Relaxed structures from a DFT study of Se on As's site at the coherent twin boundary on (111) in BAs (F-43m); a rotation twin

They can include metastable forms, forms that only their symmetry keeps from distorting, and reference structures, such as a clean host or a free molecule. Many lattices were held, and may come from another functional. Learned potentials proposed many of the starting structures, and made any amorphous part.

A periodic cell with the fault and a point defect at one site (143 As, 144 B and 1 Se atoms, charge +1), relaxed in r2SCAN:
288
Lattice="10.1538 -5.8623 0 0 11.7246 0 0 0 33.2042" pbc="T T T"
As 5.077 -2.93 2.05
As 8.461 -2.929 2.049
As -0.001 0.002 2.049
As 3.384 0.001 2.049
As 6.769 0.001 2.049
As 1.692 2.933 2.049
As 5.076 2.933 2.05
As 8.461 2.933 2.049
As -0.001 5.864 2.05
As 3.384 5.864 2.049
As 6.768 5.864 2.049
As 1.692 8.795 2.049
B 6.77 -3.907 2.74
B 1.692 -0.975 2.739
B 5.077 -0.975 2.74
B 8.461 -0.975 2.74
B 0 1.956 2.739
B 3.383 1.955 2.74
B 6.768 1.956 2.74
B 1.692 4.887 2.74
B 5.076 4.887 2.74
B 8.461 4.887 2.739
B -0.001 7.819 2.74
B 3.384 7.818 2.74
As 6.768 -3.907 4.813
As 1.693 -0.977 4.811
As 5.077 -0.976 4.812
As 8.46 -0.976 4.812
As -0.001 1.957 4.811
As 3.385 1.955 4.813
As 6.768 1.955 4.812
As 10.153 1.954 4.813
As 1.692 4.887 4.811
As 5.075 4.886 4.812
As 8.459 4.885 4.811
As 3.384 7.817 4.812
B 8.464 -4.886 5.5
B 3.385 -1.954 5.502
B 6.769 -1.953 5.504
B 1.689 0.976 5.5
B 5.076 0.977 5.504
B 8.46 0.978 5.504
B -0.001 3.91 5.502
B 3.383 3.909 5.504
B 6.767 3.909 5.502
B 1.692 6.841 5.504
B 5.076 6.839 5.504
B -0.001 9.775 5.5
As 8.448 -4.878 7.575
As 3.387 -1.956 7.572
As 6.766 -1.952 7.574
As 10.153 -1.951 7.572
As 1.704 0.984 7.574
As 5.079 0.978 7.574
As 8.46 0.974 7.574
As 3.386 3.91 7.574
As 6.766 3.906 7.572
As 1.692 6.836 7.574
As 5.073 6.84 7.574
As -0.001 9.755 7.575
B 0 0 8.218
B 5.077 -2.932 8.271
B 8.461 -2.926 8.268
B 3.388 -0.003 8.267
B 6.769 0 8.271
B 1.691 2.936 8.268
B 5.075 2.93 8.271
B 8.456 2.929 8.268
B -0.001 5.863 8.271
B 3.384 5.862 8.271
B 6.764 5.859 8.267
B 1.697 8.791 8.268
As 8.465 -2.92 10.36
As 3.393 -0.011 10.359
As 6.769 -0.001 10.364
As 1.688 2.943 10.36
As 5.075 2.929 10.364
As 8.449 2.926 10.359
As 0 5.862 10.364
As 3.384 5.861 10.364
As 6.759 5.852 10.359
As 1.705 8.788 10.359
As 5.078 8.791 10.364
Se -0.001 11.724 10.367
B 6.765 -1.956 11.069
B 1.73 0.998 11.08
B 5.077 0.978 11.069
B 8.463 0.973 11.068
B -0.001 3.911 11.069
B 3.387 3.906 11.069
B 6.765 3.905 11.069
B 1.689 6.835 11.068
B 5.075 6.841 11.069
B 8.422 6.86 11.08
B -0.001 9.724 11.08
B 3.387 9.767 11.069
As 6.769 -1.955 13.136
As 1.69 0.973 13.148
As 5.077 0.974 13.135
As 8.46 0.975 13.135
As -0.001 3.91 13.137
As 3.384 3.908 13.136
As 6.766 3.904 13.136
As 1.693 6.837 13.135
As 5.076 6.836 13.135
As 8.464 6.836 13.148
As -0.001 9.771 13.149
As 3.387 9.767 13.137
B 5.077 -0.979 13.826
B 8.46 -0.979 13.826
B 0 1.957 13.828
B 3.388 1.955 13.824
B 6.769 1.951 13.826
B 1.692 4.883 13.826
B 5.076 4.883 13.826
B 8.456 4.881 13.828
B -0.001 7.809 13.824
B 3.384 7.814 13.826
B 6.764 7.817 13.824
B 1.696 10.742 13.828
As 5.078 -0.979 15.898
As 8.461 -0.978 15.899
As 0 1.953 15.902
As 3.384 1.952 15.898
As 6.769 1.952 15.899
As 1.692 4.884 15.898
As 5.076 4.883 15.898
As 8.461 4.883 15.902
As 0 7.815 15.898
As 3.385 7.814 15.899
As 6.77 7.814 15.898
As 1.693 10.745 15.902
B 8.461 -2.932 16.587
B 3.385 -0.002 16.587
B 6.769 -0.002 16.587
B 1.693 2.93 16.587
B 5.077 2.929 16.586
B 8.461 2.928 16.587
B 0 5.86 16.586
B 3.384 5.86 16.588
B 6.768 5.86 16.587
B 1.693 8.791 16.587
B 5.077 8.791 16.586
B 0 11.723 16.588
As 8.461 -2.933 18.66
As 3.385 -0.001 18.66
As 6.769 -0.001 18.66
As 1.692 2.93 18.66
As 5.076 2.93 18.66
As 8.462 2.93 18.66
As 0 5.861 18.66
As 3.385 5.861 18.66
As 6.769 5.861 18.66
As 1.692 8.792 18.66
As 5.077 8.792 18.66
As 0 11.723 18.661
B 6.769 -1.956 19.349
B 1.692 0.976 19.349
B 5.077 0.976 19.349
B 8.461 0.975 19.349
B 0 3.907 19.348
B 3.384 3.907 19.349
B 6.769 3.907 19.348
B 1.692 6.838 19.349
B 5.076 6.838 19.349
B 8.461 6.838 19.349
B 0 9.769 19.349
B 3.385 9.769 19.348
As 8.462 -4.886 21.422
As 3.385 -1.955 21.421
As 6.769 -1.955 21.422
As 1.692 0.977 21.422
As 5.077 0.977 21.422
As 8.462 0.977 21.422
As 0 3.908 21.421
As 3.385 3.908 21.422
As 6.769 3.908 21.421
As 1.693 6.839 21.421
As 5.077 6.839 21.422
As 0 9.77 21.422
B 6.769 -3.909 22.11
B 1.693 -0.977 22.11
B 5.077 -0.978 22.11
B 8.462 -0.978 22.11
B 0 1.954 22.11
B 3.385 1.954 22.11
B 6.769 1.954 22.11
B 1.692 4.885 22.11
B 5.077 4.885 22.11
B 8.461 4.885 22.11
B 0 7.816 22.11
B 3.385 7.816 22.11
As 6.769 -3.908 24.182
As 1.692 -0.976 24.182
As 5.077 -0.976 24.182
As 8.462 -0.976 24.182
As 0 1.955 24.182
As 3.385 1.955 24.182
As 6.769 1.955 24.182
As 1.692 4.886 24.182
As 5.077 4.886 24.182
As 8.462 4.886 24.181
As 0 7.817 24.182
As 3.385 7.817 24.182
B 5.077 -2.931 24.872
B 8.461 -2.931 24.872
B 0 0.001 24.872
B 3.385 0 24.872
B 6.769 0.001 24.872
B 1.692 2.932 24.872
B 5.077 2.932 24.872
B 8.461 2.932 24.872
B 0 5.863 24.872
B 3.384 5.863 24.872
B 6.769 5.863 24.872
B 1.692 8.794 24.872
As 5.077 -2.93 26.966
As 8.461 -2.93 26.966
As 0 0.001 26.966
As 3.384 0.001 26.966
As 6.769 0.001 26.965
As 1.692 2.933 26.966
As 5.077 2.933 26.966
As 8.461 2.933 26.966
As 0 5.864 26.966
As 3.384 5.864 26.966
As 6.769 5.864 26.966
As 1.692 8.795 26.966
B 6.769 -3.907 27.66
B 1.692 -0.975 27.66
B 5.077 -0.975 27.66
B 8.461 -0.975 27.66
B 0 1.956 27.66
B 3.385 1.956 27.66
B 6.769 1.956 27.66
B 1.692 4.887 27.66
B 5.077 4.887 27.66
B 8.462 4.887 27.66
B 0 7.818 27.66
B 3.385 7.818 27.66
As 6.769 -3.906 29.729
As 1.692 -0.975 29.729
As 5.076 -0.975 29.729
As 8.461 -0.975 29.729
As 0 1.956 29.729
As 3.384 1.956 29.729
As 6.769 1.956 29.729
As 1.692 4.887 29.729
As 5.076 4.887 29.729
As 8.461 4.887 29.729
As -0.001 7.818 29.729
As 3.384 7.818 29.729
B 8.461 -4.883 30.418
B 3.384 -1.952 30.419
B 6.769 -1.952 30.418
B 1.692 0.979 30.418
B 5.077 0.979 30.418
B 8.461 0.979 30.419
B 0 3.91 30.419
B 3.384 3.91 30.419
B 6.769 3.91 30.419
B 1.692 6.841 30.419
B 5.077 6.841 30.418
B 0 9.773 30.419
As 8.461 -4.883 32.49
As 3.384 -1.952 32.491
As 6.769 -1.952 32.49
As 1.692 0.979 32.49
As 5.076 0.979 32.49
As 8.461 0.979 32.491
As -0.001 3.911 32.491
As 3.384 3.91 32.49
As 6.768 3.91 32.491
As 1.692 6.841 32.491
As 5.076 6.841 32.49
As -0.001 9.772 32.491
B 5.077 -2.929 33.181
B 8.461 -2.929 33.181
B -0.001 0.002 33.181
B 3.384 0.002 33.181
B 6.769 0.002 33.181
B 1.692 2.933 33.181
B 5.076 2.933 33.181
B 8.461 2.933 33.181
B 0 5.865 33.181
B 3.384 5.864 33.181
B 6.769 5.864 33.181
B 1.692 8.796 33.181

A periodic cell with the fault and a point defect at one site (143 As, 144 B and 1 Se atoms, charge +1), relaxed in r2SCAN:
288
Lattice="10.1538 -5.8623 0 0 11.7246 0 0 0 33.2042" pbc="T T T"
As 10.153 -5.862 2.047
As 5.077 -2.931 2.049
As 3.386 0 2.047
As 6.77 0.001 2.049
As 1.693 2.934 2.048
As 8.462 2.932 2.048
As 0 5.864 2.049
As 3.385 5.864 2.048
As 6.769 5.863 2.048
As 8.461 -2.93 2.05
As 5.078 2.932 2.05
As 1.693 8.794 2.05
B 6.77 -3.908 2.741
B 1.693 -0.972 2.737
B 5.078 -0.977 2.74
B 8.463 -0.976 2.741
B 0.004 1.953 2.737
B 3.382 1.953 2.737
B 6.77 1.954 2.741
B 1.693 4.887 2.74
B 5.077 4.887 2.741
B 8.461 4.886 2.74
B 0 7.818 2.741
B 3.386 7.818 2.741
As 6.768 -3.906 4.812
As 10.143 -3.9 4.812
As 5.081 -0.977 4.811
As 8.46 -0.974 4.812
As 3.398 1.962 4.812
As 6.772 1.956 4.812
As 1.693 4.889 4.811
As 5.08 4.888 4.812
As 8.46 4.885 4.811
As 0.001 7.815 4.812
As 3.386 7.815 4.813
As 1.693 10.734 4.812
B 3.39 -1.954 5.504
B 6.771 -1.954 5.507
B 1.693 0.978 5.462
B 5.082 0.975 5.504
B 8.463 0.978 5.508
B 0.002 3.914 5.504
B 3.385 3.914 5.504
B 6.77 3.909 5.507
B 10.15 3.908 5.504
B 1.694 6.841 5.507
B 5.078 6.84 5.508
B 8.459 6.837 5.504
As 8.454 -4.876 7.572
As 6.769 -1.953 7.577
As 10.143 -1.95 7.572
Se 1.693 0.978 7.58
As 5.087 0.987 7.572
As 8.463 0.978 7.578
As 3.398 3.912 7.572
As 6.772 3.91 7.577
As 1.693 6.838 7.577
As 5.078 6.84 7.579
As 0.004 9.759 7.572
As 3.382 9.759 7.573
B 5.081 -2.929 8.279
B 8.46 -2.929 8.279
B 3.421 -0.019 8.289
B 6.771 -0.002 8.279
B 5.081 2.934 8.279
B 8.46 2.933 8.279
B 1.693 2.973 8.289
B 10.12 5.843 8.289
B 0.004 5.865 8.279
B 3.383 5.865 8.279
B 6.77 5.86 8.279
B 1.693 8.791 8.279
As 5.079 -2.931 10.371
As 8.46 -2.929 10.371
As 3.388 -0.001 10.38
As 6.772 0 10.371
As 1.693 2.934 10.38
As 5.081 2.933 10.371
As 8.462 2.931 10.371
As 0.001 5.864 10.371
As 3.386 5.864 10.371
As 6.769 5.862 10.371
As 10.152 5.861 10.38
As 1.693 8.791 10.371
B 8.458 -4.882 11.065
B 6.769 -1.953 11.067
B 10.15 -1.952 11.065
B 1.693 0.977 11.063
B 5.082 0.98 11.065
B 8.463 0.977 11.066
B 3.39 3.91 11.065
B 6.772 3.909 11.067
B 1.693 6.838 11.067
B 5.078 6.84 11.066
B 0.001 9.766 11.065
B 3.385 9.766 11.065
As 8.462 -4.885 13.136
As 3.385 -1.954 13.136
As 6.77 -1.954 13.136
As 1.693 0.977 13.137
As 5.078 0.977 13.136
As 8.462 0.977 13.135
As 0.001 3.908 13.136
As 3.385 3.908 13.136
As 6.77 3.908 13.136
As 1.693 6.839 13.136
As 5.078 6.839 13.135
As 0 9.77 13.136
B 6.769 -3.908 13.823
B 1.693 -0.978 13.823
B 5.077 -0.977 13.823
B 8.462 -0.977 13.823
B 0 1.954 13.823
B 3.386 1.954 13.823
B 6.77 1.954 13.823
B 1.693 4.885 13.823
B 5.077 4.885 13.823
B 8.462 4.885 13.823
B 0 7.816 13.823
B 3.385 7.816 13.823
As 6.769 -3.909 15.896
As 1.692 -0.977 15.896
As 5.077 -0.977 15.896
As 8.462 -0.977 15.896
As 0 1.954 15.897
As 3.384 1.954 15.896
As 6.769 1.954 15.896
As 1.692 4.885 15.896
As 5.077 4.885 15.896
As 8.462 4.885 15.896
As 0 7.816 15.896
As 3.385 7.816 15.896
B 5.077 -2.932 16.584
B 8.461 -2.932 16.584
B 0 -0.001 16.585
B 3.384 -0.001 16.585
B 6.769 -0.001 16.585
B 1.692 2.931 16.585
B 5.077 2.931 16.584
B 8.461 2.931 16.584
B 0 5.862 16.584
B 3.384 5.862 16.585
B 6.769 5.862 16.584
B 1.692 8.793 16.584
As 5.076 -2.932 18.658
As 8.461 -2.932 18.658
As -0.001 -0.001 18.658
As 3.384 -0.001 18.658
As 6.769 -0.001 18.658
As 1.692 2.931 18.658
As 5.076 2.931 18.657
As 8.461 2.931 18.657
As -0.001 5.862 18.658
As 3.384 5.862 18.658
As 6.769 5.862 18.657
As 1.692 8.793 18.658
B 6.768 -1.955 19.346
B 1.691 0.976 19.347
B 5.076 0.976 19.346
B 8.461 0.976 19.346
B -0.001 3.907 19.346
B 3.384 3.907 19.346
B 6.768 3.907 19.346
B 1.691 6.839 19.347
B 5.076 6.839 19.346
B 8.461 6.839 19.347
B -0.001 9.77 19.346
B 3.384 9.77 19.346
As 6.768 -1.955 21.419
As 10.153 -1.955 21.419
As 1.691 0.976 21.419
As 5.076 0.976 21.419
As 8.46 0.976 21.419
As 3.383 3.908 21.419
As 6.768 3.908 21.419
As 10.153 3.908 21.419
As 1.691 6.839 21.419
As 5.076 6.839 21.419
As 8.46 6.839 21.419
As 3.384 9.77 21.419
B 10.152 -3.909 22.108
B 5.076 -0.978 22.108
B 8.46 -0.978 22.108
B 3.383 1.953 22.108
B 6.768 1.953 22.108
B 10.152 1.953 22.108
B 1.691 4.884 22.108
B 5.075 4.885 22.108
B 8.46 4.884 22.108
B 3.383 7.816 22.108
B 6.768 7.816 22.108
B 1.691 10.747 22.108
As 10.153 -3.909 24.18
As 5.076 -0.978 24.18
As 8.46 -0.978 24.18
As 3.383 1.954 24.18
As 6.768 1.954 24.18
As 10.153 1.954 24.18
As 1.691 4.885 24.18
As 5.076 4.885 24.18
As 8.46 4.885 24.18
As 3.383 7.816 24.18
As 6.768 7.816 24.18
As 1.691 10.747 24.18
B 8.46 -2.932 24.87
B 3.383 -0.001 24.87
B 6.768 -0.001 24.87
B 10.152 -0.001 24.87
B 1.691 2.931 24.87
B 5.076 2.931 24.87
B 8.46 2.93 24.87
B 3.383 5.862 24.87
B 6.768 5.862 24.87
B 10.152 5.862 24.87
B 1.691 8.793 24.871
B 5.076 8.793 24.87
As 10.153 -5.863 26.964
As 5.076 -2.931 26.964
As 8.46 -2.931 26.964
As 3.383 0 26.964
As 6.768 0 26.964
As 10.152 0 26.964
As 1.691 2.931 26.964
As 5.076 2.931 26.964
As 8.46 2.931 26.964
As 3.383 5.862 26.964
As 6.768 5.862 26.964
As 1.691 8.793 26.964
B 6.768 -3.908 27.659
B 10.153 -3.908 27.659
B 1.691 -0.977 27.659
B 5.076 -0.977 27.659
B 8.461 -0.977 27.659
B 3.384 1.954 27.659
B 6.768 1.954 27.659
B 1.691 4.885 27.659
B 5.076 4.885 27.659
B 8.46 4.885 27.659
B -0.001 7.816 27.659
B 3.384 7.816 27.659
As 6.768 -3.908 29.728
As 1.691 -0.977 29.728
As 5.076 -0.977 29.728
As 8.461 -0.977 29.728
As -0.001 1.954 29.728
As 3.384 1.954 29.727
As 6.768 1.954 29.728
As 1.691 4.886 29.728
As 5.076 4.885 29.728
As 8.46 4.885 29.728
As -0.001 7.817 29.728
As 3.384 7.816 29.728
B 8.461 -4.885 30.418
B 3.384 -1.954 30.418
B 6.769 -1.954 30.418
B 1.692 0.977 30.418
B 5.076 0.977 30.418
B 8.461 0.977 30.418
B -0.001 3.909 30.418
B 3.384 3.909 30.418
B 6.768 3.908 30.418
B 1.692 6.84 30.418
B 5.076 6.84 30.418
B -0.001 9.771 30.418
As 8.461 -4.885 32.49
As 3.385 -1.954 32.49
As 6.769 -1.954 32.49
As 1.692 0.978 32.489
As 5.077 0.977 32.49
As 8.461 0.978 32.49
As 0 3.909 32.49
As 3.384 3.909 32.49
As 6.768 3.909 32.49
As 1.692 6.84 32.49
As 5.077 6.84 32.49
As 0 9.771 32.49
B 5.077 -2.93 33.181
B 8.463 -2.931 33.181
B 0 0.001 33.18
B 3.385 0.001 33.179
B 6.77 0.001 33.181
B 1.692 2.932 33.18
B 5.076 2.931 33.181
B 8.461 2.932 33.181
B 0 5.863 33.181
B 3.384 5.863 33.181
B 6.769 5.863 33.181
B 1.692 8.795 33.181

A periodic cell with the fault and a point defect at one site (143 As, 144 B and 1 Se atoms, charge +1), relaxed in r2SCAN:
288
Lattice="10.1538 -5.8623 0 0 11.7246 0 0 0 33.2042" pbc="T T T"
As 0 0 2.05
As 3.385 0 2.05
As 1.693 2.932 2.05
As 5.077 -2.931 2.05
As 8.462 -2.931 2.05
As 6.769 0 2.05
As 5.077 2.931 2.05
As 8.462 2.931 2.05
As 0 5.862 2.05
As 3.385 5.863 2.05
As 6.769 5.862 2.05
As 1.693 8.794 2.05
B 6.77 -3.908 2.741
B 1.693 -0.976 2.74
B 5.077 -0.977 2.741
B 8.462 -0.977 2.741
B 0.001 1.954 2.74
B 3.385 1.954 2.74
B 6.769 1.954 2.741
B 1.693 4.886 2.741
B 5.077 4.886 2.741
B 8.462 4.886 2.741
B 0 7.817 2.741
B 3.385 7.817 2.741
As 6.769 -3.908 4.813
As 1.692 -0.977 4.812
As 5.077 -0.977 4.813
As 8.462 -0.977 4.813
As 0 1.954 4.812
As 3.385 1.954 4.812
As 6.77 1.954 4.813
As 1.693 4.885 4.813
As 5.077 4.885 4.813
As 8.461 4.885 4.813
As 0 7.816 4.813
As 3.385 7.817 4.813
B 8.462 -4.886 5.503
B 3.385 -1.953 5.503
B 6.77 -1.954 5.504
B 1.693 0.977 5.501
B 5.077 0.977 5.503
B 8.462 0.977 5.504
B 0.001 3.908 5.503
B 3.384 3.908 5.503
B 6.769 3.908 5.503
B 1.693 6.839 5.504
B 5.077 6.84 5.504
B 0 9.771 5.503
As 8.461 -4.884 7.574
As 6.769 -1.954 7.574
As 10.153 -1.954 7.574
As 1.692 0.977 7.572
As 5.078 0.978 7.574
As 8.462 0.977 7.574
As 3.386 3.908 7.574
As 6.77 3.908 7.574
As 1.692 6.838 7.574
As 5.077 6.839 7.574
As 0 9.769 7.574
As 3.384 9.769 7.574
B 5.077 -2.931 8.267
B 8.461 -2.931 8.267
B 0.002 0.001 8.263
B 3.383 0.001 8.263
B 6.769 0 8.267
B 1.692 2.929 8.264
B 5.078 2.931 8.267
B 8.462 2.931 8.267
B 0 5.862 8.267
B 3.385 5.862 8.267
B 6.77 5.862 8.267
B 1.692 8.793 8.267
As 5.079 -2.933 10.36
As 8.459 -2.93 10.36
As 3.397 -0.008 10.36
As 6.772 -0.002 10.36
As 1.692 2.945 10.36
As 5.08 2.932 10.36
As 8.459 2.929 10.36
As 0 5.864 10.36
As 3.385 5.864 10.36
As 6.767 5.861 10.36
As 10.142 5.855 10.36
As 1.692 8.79 10.36
B 1.692 0.976 11.017
B 8.458 -4.883 11.058
B 6.768 -1.954 11.061
B 10.149 -1.953 11.058
B 5.081 0.98 11.057
B 8.462 0.976 11.061
B 3.389 3.909 11.057
B 6.77 3.908 11.061
B 1.692 6.838 11.061
B 5.077 6.839 11.06
B 0.001 9.765 11.058
B 3.383 9.765 11.058
As 3.397 -1.959 13.123
As 6.77 -1.955 13.128
Se 1.692 0.976 13.128
As 5.086 0.968 13.123
As 8.461 0.976 13.128
As 0.003 3.921 13.124
As 3.382 3.92 13.123
As 6.768 3.907 13.128
As 10.141 3.903 13.124
As 1.692 6.84 13.128
As 5.077 6.839 13.128
As 8.452 6.83 13.124
B 6.768 -3.905 13.828
B 10.116 -3.887 13.838
B 5.08 -0.979 13.828
B 8.458 -0.978 13.828
B 3.422 1.975 13.838
B 6.77 1.957 13.828
B 1.692 4.888 13.828
B 5.08 4.884 13.828
B 8.458 4.883 13.828
B 0.002 7.813 13.828
B 3.382 7.813 13.828
B 1.692 10.703 13.838
As 1.692 -0.975 15.91
As 5.079 -0.979 15.899
As 8.461 -0.976 15.898
As 0.002 1.952 15.91
As 3.381 1.952 15.91
As 6.77 1.952 15.898
As 10.152 1.952 15.898
As 1.692 4.888 15.898
As 5.076 4.886 15.898
As 8.458 4.883 15.899
As 3.385 7.815 15.898
As 6.767 7.815 15.898
B 8.456 -2.93 16.586
B 3.389 -0.003 16.59
B 6.769 -0.001 16.589
B 10.153 -0.001 16.589
B 1.691 2.936 16.59
B 5.081 2.933 16.586
B 8.461 2.93 16.589
B 3.384 5.861 16.589
B 6.768 5.862 16.589
B 10.148 5.859 16.59
B 1.691 8.787 16.586
B 5.076 8.792 16.589
As 8.461 -2.932 18.661
As 3.384 -0.001 18.664
As 6.769 -0.001 18.661
As 10.153 0 18.661
As 1.691 2.931 18.664
As 5.075 2.93 18.661
As 8.46 2.93 18.661
As 3.384 5.862 18.661
As 6.768 5.862 18.661
As 10.153 5.861 18.664
As 1.691 8.794 18.661
As 5.076 8.792 18.661
B 6.768 -1.955 19.349
B 6.769 3.908 19.349
B 1.691 6.838 19.349
B 8.46 6.839 19.35
B 10.152 -1.954 19.35
B 1.691 0.976 19.351
B 5.077 0.976 19.35
B 8.46 0.976 19.35
B 3.384 3.908 19.35
B 10.152 3.907 19.35
B 5.076 6.838 19.35
B 3.384 9.769 19.35
As 8.461 -4.885 21.423
As 3.384 -1.955 21.424
As 6.769 -1.955 21.423
As 1.692 0.977 21.424
As 5.076 0.977 21.423
As 8.461 0.977 21.423
As -0.001 3.908 21.423
As 3.384 3.908 21.423
As 6.768 3.908 21.423
As 1.691 6.84 21.422
As 5.076 6.839 21.423
As -0.001 9.77 21.423
B 6.768 -3.909 22.111
B 1.691 -0.977 22.111
B 5.076 -0.978 22.111
B 8.461 -0.977 22.111
B -0.001 1.954 22.112
B 3.384 1.954 22.111
B 6.769 1.954 22.111
B 10.153 1.954 22.111
B 1.691 4.885 22.111
B 5.076 4.885 22.111
B 8.461 4.885 22.111
B 3.384 7.815 22.111
As 6.769 -3.908 24.183
As 1.692 -0.977 24.183
As 5.077 -0.977 24.183
As 8.461 -0.977 24.183
As -0.001 1.954 24.183
As 3.384 1.954 24.183
As 6.769 1.954 24.183
As 1.692 4.885 24.183
As 5.076 4.885 24.183
As 8.461 4.885 24.183
As -0.001 7.817 24.183
As 3.384 7.816 24.183
B 5.076 -2.931 24.873
B 8.461 -2.931 24.873
B -0.001 0 24.873
B 3.384 0 24.873
B 6.769 0 24.873
B 1.692 2.931 24.873
B 5.076 2.931 24.872
B 8.461 2.931 24.873
B -0.001 5.862 24.873
B 3.384 5.862 24.873
B 6.768 5.862 24.873
B 1.692 8.793 24.873
As 5.076 -2.931 26.967
As 8.461 -2.931 26.966
As -0.001 0 26.967
As 3.384 0 26.967
As 6.769 0 26.967
As 1.692 2.931 26.967
As 5.076 2.931 26.966
As 8.461 2.931 26.967
As -0.001 5.863 26.967
As 3.384 5.863 26.967
As 6.768 5.863 26.967
As 1.692 8.794 26.966
B 6.769 -3.908 27.661
B 1.692 -0.977 27.661
B 5.076 -0.977 27.661
B 8.461 -0.977 27.661
B -0.001 1.954 27.661
B 3.384 1.954 27.661
B 6.768 1.954 27.661
B 1.692 4.885 27.661
B 5.076 4.885 27.661
B 8.461 4.885 27.661
B 0 7.817 27.661
B 3.384 7.817 27.661
As 6.769 -3.908 29.73
As 1.692 -0.977 29.73
As 5.077 -0.977 29.73
As 8.461 -0.977 29.73
As -0.001 1.954 29.73
As 3.384 1.954 29.73
As 6.769 1.954 29.73
As 1.692 4.886 29.73
As 5.077 4.886 29.73
As 8.461 4.886 29.73
As 0 7.817 29.73
As 3.384 7.817 29.73
B 8.461 -4.885 30.42
B 3.384 -1.954 30.42
B 6.769 -1.954 30.42
B 1.692 0.977 30.419
B 5.077 0.977 30.42
B 8.461 0.977 30.42
B 0 3.909 30.42
B 3.384 3.909 30.419
B 6.769 3.909 30.42
B 1.692 6.84 30.42
B 5.077 6.84 30.42
B 0 9.771 30.42
As 8.461 -4.885 32.492
As 3.385 -1.954 32.492
As 6.769 -1.954 32.492
As 1.692 0.977 32.492
As 5.077 0.978 32.492
As 8.461 0.977 32.492
As 0 3.909 32.492
As 3.385 3.909 32.492
As 6.769 3.909 32.492
As 1.692 6.84 32.492
As 5.077 6.84 32.492
As 0 9.771 32.492
B 5.077 -2.931 33.182
B 8.462 -2.931 33.182
B 0 0 33.182
B 3.385 0 33.182
B 6.769 0 33.182
B 1.692 2.932 33.182
B 5.077 2.932 33.182
B 8.462 2.932 33.182
B 0 5.863 33.182
B 3.385 5.863 33.182
B 6.769 5.863 33.182
B 1.692 8.794 33.182
